Relaxed structures from a DFT study of Bi on P's site at the intrinsic stacking fault on (111) in GaP (F-43m)

They can include metastable forms, forms that only their symmetry keeps from distorting, and reference structures, such as a clean host or a free molecule. Many lattices were held, and may come from another functional. Learned potentials proposed many of the starting structures, and made any amorphous part.

A periodic cell with the fault and a point defect at one site (1 Bi, 96 Ga and 95 P atoms), relaxed in r2SCAN:
192
Lattice="11.5961 -6.695 0 0 13.3901 0 0 0 25.2799" pbc="T T T"
Bi 0.001 0.001 2.347
P 7.731 0 2.342
P 3.866 6.696 2.342
P 5.807 -3.352 2.35
P 9.636 -3.292 2.35
P 3.928 -0.003 2.35
P 5.79 3.343 2.35
P 9.63 3.297 2.35
P 1.961 3.403 2.351
P 0 6.706 2.35
P 7.67 6.692 2.35
P 1.967 9.992 2.35
Ga 7.736 -4.466 3.148
Ga 5.835 -1.126 3.143
Ga 9.655 -1.079 3.143
Ga 3.861 2.23 3.148
Ga 7.704 2.206 3.143
Ga 1.942 5.617 3.143
Ga 5.762 5.569 3.143
Ga 0 8.933 3.148
Ga 3.893 8.901 3.143
Ga 2.124 -1.225 3.221
Ga 0.001 2.452 3.221
Ga 9.474 5.47 3.221
P 7.728 -4.461 5.512
P 5.803 -1.12 5.513
P 9.664 -1.107 5.513
P 3.866 2.234 5.512
P 7.722 2.231 5.513
P 1.93 5.588 5.513
P 5.791 5.575 5.513
P -0.001 8.926 5.512
P 3.872 8.926 5.513
P 1.967 -1.135 5.564
P -0.001 2.274 5.563
P 9.627 5.56 5.563
Ga 9.657 -5.574 6.299
Ga 3.89 -2.245 6.341
Ga 7.736 -2.228 6.302
Ga 1.937 1.121 6.299
Ga 5.796 1.111 6.302
Ga 9.657 1.121 6.302
Ga -0.001 4.495 6.341
Ga 3.859 4.467 6.302
Ga 7.704 4.45 6.341
Ga 1.937 7.816 6.302
Ga 5.798 7.806 6.302
Ga -0.001 11.153 6.299
P 9.661 -5.577 8.666
P 3.878 -2.238 8.695
P 7.732 -2.23 8.668
P 11.594 -2.212 8.695
P 1.932 1.118 8.666
P 5.794 1.115 8.668
P 9.66 1.121 8.668
P 3.86 4.465 8.668
P 7.714 4.457 8.695
P 11.594 4.464 8.666
P 1.932 7.816 8.668
P 5.798 7.81 8.668
Ga 11.594 -6.693 9.457
Ga 5.809 -3.353 9.474
Ga 9.662 -3.345 9.463
Ga 3.864 0.002 9.463
Ga 7.729 0.002 9.46
Ga 11.594 0.017 9.474
Ga 5.784 3.342 9.474
Ga 9.661 3.35 9.463
Ga 1.93 3.35 9.463
Ga 3.863 6.697 9.46
Ga 7.729 6.696 9.463
Ga 1.932 10.045 9.463
P 11.594 -6.693 11.834
P 5.801 -3.348 11.845
P 9.661 -3.346 11.838
P 3.863 0.003 11.838
P 7.729 0.002 11.836
P 11.594 0.007 11.845
P 1.931 3.349 11.838
P 5.791 3.347 11.845
P 9.662 3.349 11.837
P 3.863 6.697 11.836
P 7.729 6.698 11.838
P 1.93 10.044 11.837
Ga 9.662 -5.578 12.631
Ga 3.863 -2.23 12.627
Ga 7.731 -2.229 12.634
Ga 11.594 -2.23 12.627
Ga 1.93 1.117 12.631
Ga 5.796 1.115 12.634
Ga 9.659 1.119 12.634
Ga 3.861 4.467 12.634
Ga 7.729 4.465 12.627
Ga 11.594 4.466 12.631
Ga 1.933 7.814 12.635
Ga 5.796 7.81 12.634
P 9.664 -5.577 15.006
P 3.863 -2.228 15.001
P 7.731 -2.229 15.008
P 1.932 1.118 15.006
P 5.799 1.117 15.008
P 9.662 1.118 15.008
P 0 4.463 15.001
P 3.865 4.466 15.008
P 7.733 4.467 15.001
P 1.934 7.813 15.008
P 5.797 7.812 15.008
P 0 11.16 15.006
Ga 5.794 -3.343 15.789
Ga 9.664 -3.345 15.793
Ga 0 0.002 15.795
Ga 3.866 0.002 15.793
Ga 7.731 0.002 15.799
Ga 1.932 3.35 15.793
Ga 5.802 3.352 15.789
Ga 9.663 3.35 15.792
Ga 0 6.693 15.79
Ga 3.865 6.697 15.799
Ga 7.731 6.697 15.793
Ga 1.934 10.045 15.793
P 5.791 -3.342 18.151
P 9.664 -3.347 18.156
P 0.001 0 18.159
P 3.867 0.001 18.155
P 7.732 0 18.162
P 1.935 3.348 18.155
P 9.664 3.347 18.155
P 5.807 3.353 18.151
P 0.001 6.686 18.151
P 3.866 6.696 18.162
P 7.731 6.696 18.155
P 1.934 10.042 18.155
Ga 7.723 -4.458 18.928
Ga 1.935 -1.116 18.942
Ga 5.798 -1.114 18.946
Ga 9.664 -1.117 18.947
Ga 0.001 2.234 18.942
Ga 3.875 2.237 18.928
Ga 7.734 2.232 18.946
Ga 1.934 5.578 18.947
Ga 5.8 5.581 18.946
Ga 9.663 5.579 18.942
Ga 0.001 8.917 18.928
Ga 3.865 8.927 18.946
P 7.714 -4.453 21.287
P 1.935 -1.117 21.306
P 5.798 -1.114 21.313
P 9.664 -1.119 21.313
P 0.002 2.232 21.306
P 3.886 2.242 21.287
P 7.735 2.232 21.313
P 1.935 5.576 21.313
P 5.802 5.581 21.313
P 9.664 5.578 21.305
P 0.002 8.905 21.287
P 3.864 8.927 21.313
Ga 9.641 -5.565 22.062
Ga 3.866 -2.231 22.1
Ga 7.73 -2.231 22.099
Ga 1.959 1.13 22.062
Ga 5.802 1.117 22.099
Ga 9.666 1.113 22.099
Ga 0.002 4.461 22.1
Ga 3.87 4.464 22.099
Ga 7.734 4.464 22.1
Ga 1.934 7.808 22.099
Ga 5.798 7.812 22.099
Ga 0.002 11.13 22.061
P 9.632 -5.561 24.415
P 1.967 1.134 24.415
P 0.002 11.12 24.414
P 3.871 -2.234 24.469
P 7.733 -2.233 24.467
P 5.799 1.116 24.467
P 9.665 1.117 24.467
P 0.002 4.468 24.469
P 3.866 4.462 24.467
P 7.728 4.461 24.468
P 1.934 7.811 24.467
P 5.801 7.81 24.467
Ga 0.002 0 25.021
Ga 5.804 -3.35 25.263
Ga 9.67 -3.343 25.258
Ga 3.869 -0.007 25.258
Ga 7.732 0 25.254
Ga 5.796 3.345 25.262
Ga 9.658 3.349 25.258
Ga 1.929 3.352 25.258
Ga 0.002 6.7 25.262
Ga 3.867 6.695 25.254
Ga 7.731 6.688 25.258
Ga 1.941 10.044 25.257

A periodic cell with the fault and a point defect at one site (1 Bi, 96 Ga and 95 P atoms), relaxed in r2SCAN:
192
Lattice="11.5961 -6.695 0 0 13.3901 0 0 0 25.2799" pbc="T T T"
Ga 4.053 -0.11 0.065
Ga 1.931 3.567 0.065
Ga 11.403 6.585 0.065
P 5.804 -3.35 2.358
P 9.661 -3.347 2.356
P 3.899 -0.02 2.408
P 7.735 -0.006 2.358
P 5.798 3.348 2.356
P 9.654 3.345 2.358
P 1.931 3.388 2.408
P 0 6.703 2.358
P 3.862 6.703 2.358
P 7.723 6.689 2.358
P 11.559 6.675 2.407
P 1.931 10.041 2.356
Ga 11.589 -4.46 3.144
Ga 9.668 -1.114 3.146
Ga 3.869 2.235 3.144
Ga 7.728 2.225 3.146
Ga 11.59 2.236 3.146
Ga 5.79 5.581 3.146
Ga 3.868 8.931 3.146
Ga 7.731 8.92 3.146
Ga 1.931 12.268 3.144
Ga 5.822 -1.131 3.186
Ga 1.931 5.609 3.186
Ga 9.636 5.564 3.186
P 7.733 -4.465 5.512
P 1.933 -1.116 5.512
P 5.812 -1.124 5.541
P 9.667 -1.116 5.513
P 0 2.232 5.512
P 3.866 2.232 5.512
P 7.728 2.23 5.513
P 1.932 5.596 5.541
P 5.795 5.579 5.513
P 9.649 5.571 5.541
P -0.001 8.93 5.513
P 3.867 8.93 5.513
Ga 9.663 -5.579 6.303
Ga 3.866 -2.231 6.303
Ga 7.744 -2.238 6.313
Ga 1.933 1.117 6.297
Ga 5.798 1.116 6.304
Ga 9.663 1.117 6.298
Ga 0 4.464 6.303
Ga 3.865 4.464 6.304
Ga 7.719 4.457 6.313
Ga 1.933 7.826 6.313
Ga 5.798 7.811 6.298
Ga 0 11.159 6.303
P 9.665 -5.578 8.667
P 3.866 -2.231 8.667
P 7.738 -2.234 8.673
P 1.934 1.117 8.662
P 5.799 1.117 8.667
P 9.665 1.117 8.662
P 0.001 4.463 8.667
P 3.867 4.464 8.667
P 7.727 4.461 8.673
P 1.934 7.818 8.673
P 5.8 7.811 8.662
P 0.002 11.159 8.667
Ga 5.8 -3.348 9.455
Ga 9.668 -3.348 9.464
Ga 0.002 0.001 9.456
Ga 3.867 0.001 9.457
Ga 7.733 0.001 9.456
Ga 1.935 3.348 9.457
Ga 5.797 3.347 9.464
Ga 9.665 3.348 9.456
Ga 0.001 6.697 9.455
Ga 3.868 6.696 9.456
Ga 7.732 6.696 9.456
Ga 1.935 10.047 9.464
P 5.799 -3.348 11.83
P 9.666 -3.346 11.836
P 0.003 0.001 11.831
P 3.867 0.001 11.832
P 7.734 0.003 11.83
P 1.935 3.348 11.832
P 5.8 3.349 11.837
P 9.667 3.347 11.83
P 0 6.696 11.83
P 3.869 6.696 11.83
P 7.733 6.698 11.83
P 1.935 10.044 11.837
Ga 9.665 -5.579 12.625
Ga 3.868 -2.23 12.625
Ga 7.73 -2.229 12.621
Ga 1.935 1.117 12.627
Ga 5.801 1.116 12.625
Ga 9.666 1.117 12.627
Ga 0.003 4.465 12.625
Ga 3.866 4.465 12.625
Ga 7.736 4.466 12.622
Ga 1.935 7.808 12.621
Ga 5.8 7.812 12.627
Ga 0.001 11.16 12.626
P 9.665 -5.577 14.999
P 3.867 -2.232 14.999
P 7.725 -2.225 14.994
P 1.935 1.117 15.002
P 5.801 1.118 14.999
P 9.666 1.117 15.003
P 0.001 4.465 14.999
P 3.869 4.465 14.999
P 7.741 4.47 14.994
P 1.935 7.803 14.994
P 5.8 7.812 15.003
P 0.003 11.158 14.999
Ga 5.799 -3.346 15.792
Ga 9.656 -3.341 15.774
Ga 0.001 0.001 15.788
Ga 3.87 0 15.787
Ga 7.732 0.003 15.792
Ga 9.668 3.349 15.792
Ga 1.935 3.351 15.787
Ga 5.81 3.354 15.773
Ga 0.001 6.695 15.792
Ga 3.869 6.695 15.792
Ga 7.734 6.698 15.792
Ga 1.935 10.033 15.774
P 9.645 -3.336 18.132
P 3.867 0 18.15
P 1.933 3.349 18.15
P 5.817 3.359 18.131
P 1.933 10.021 18.132
P 5.796 -3.347 18.157
P -0.001 0 18.15
P 7.729 0.003 18.157
P 9.666 3.348 18.157
P -0.001 6.693 18.157
P 3.867 6.693 18.157
P 7.732 6.698 18.157
Ga 7.729 -4.461 18.943
Ga 11.572 -4.448 18.905
Ga 5.797 -1.114 18.943
Ga 9.661 -1.114 18.943
Ga 3.89 2.246 18.905
Ga 7.733 2.234 18.943
Ga 1.933 5.578 18.943
Ga 5.801 5.581 18.943
Ga 9.665 5.58 18.943
Ga 0.001 8.925 18.943
Ga 3.865 8.924 18.943
Ga 1.933 12.247 18.906
P 7.73 -4.463 21.311
P 11.562 -4.445 21.259
P 5.801 -1.118 21.312
P 9.662 -1.117 21.311
P 7.728 2.232 21.311
P 11.595 2.233 21.311
P 3.897 2.251 21.258
P 1.931 5.585 21.312
P 5.796 5.578 21.311
P 9.657 5.577 21.312
P 3.864 8.928 21.311
P 1.931 12.237 21.259
Ga 1.932 1.117 21.866
Ga 3.87 -2.229 22.102
Ga 7.734 -2.234 22.106
Ga 5.798 1.109 22.102
Ga 9.662 1.116 22.098
Ga 0.004 4.468 22.101
Ga 3.859 4.469 22.102
Ga 7.725 4.461 22.106
Ga 11.588 4.465 22.102
Ga 1.931 7.816 22.106
Ga 5.797 7.811 22.098
Ga 9.66 7.804 22.102
P 7.738 -2.237 24.474
P 11.567 -2.176 24.474
Bi 1.93 1.116 24.472
P 5.857 1.112 24.474
P 9.661 1.115 24.466
P 11.56 4.412 24.474
P 3.891 4.518 24.475
P 7.72 4.458 24.474
P 1.931 7.822 24.474
P 5.795 7.811 24.466
P 9.599 7.807 24.474
P 3.897 11.107 24.474
Ga 9.667 -3.35 25.271
Ga 7.765 -0.011 25.267
Ga 11.585 0.037 25.267
Ga 5.791 3.345 25.272
Ga 9.633 3.321 25.267
Ga 3.872 6.732 25.267
Ga 7.691 6.684 25.267
Ga 1.931 10.049 25.271
Ga 5.824 10.016 25.267
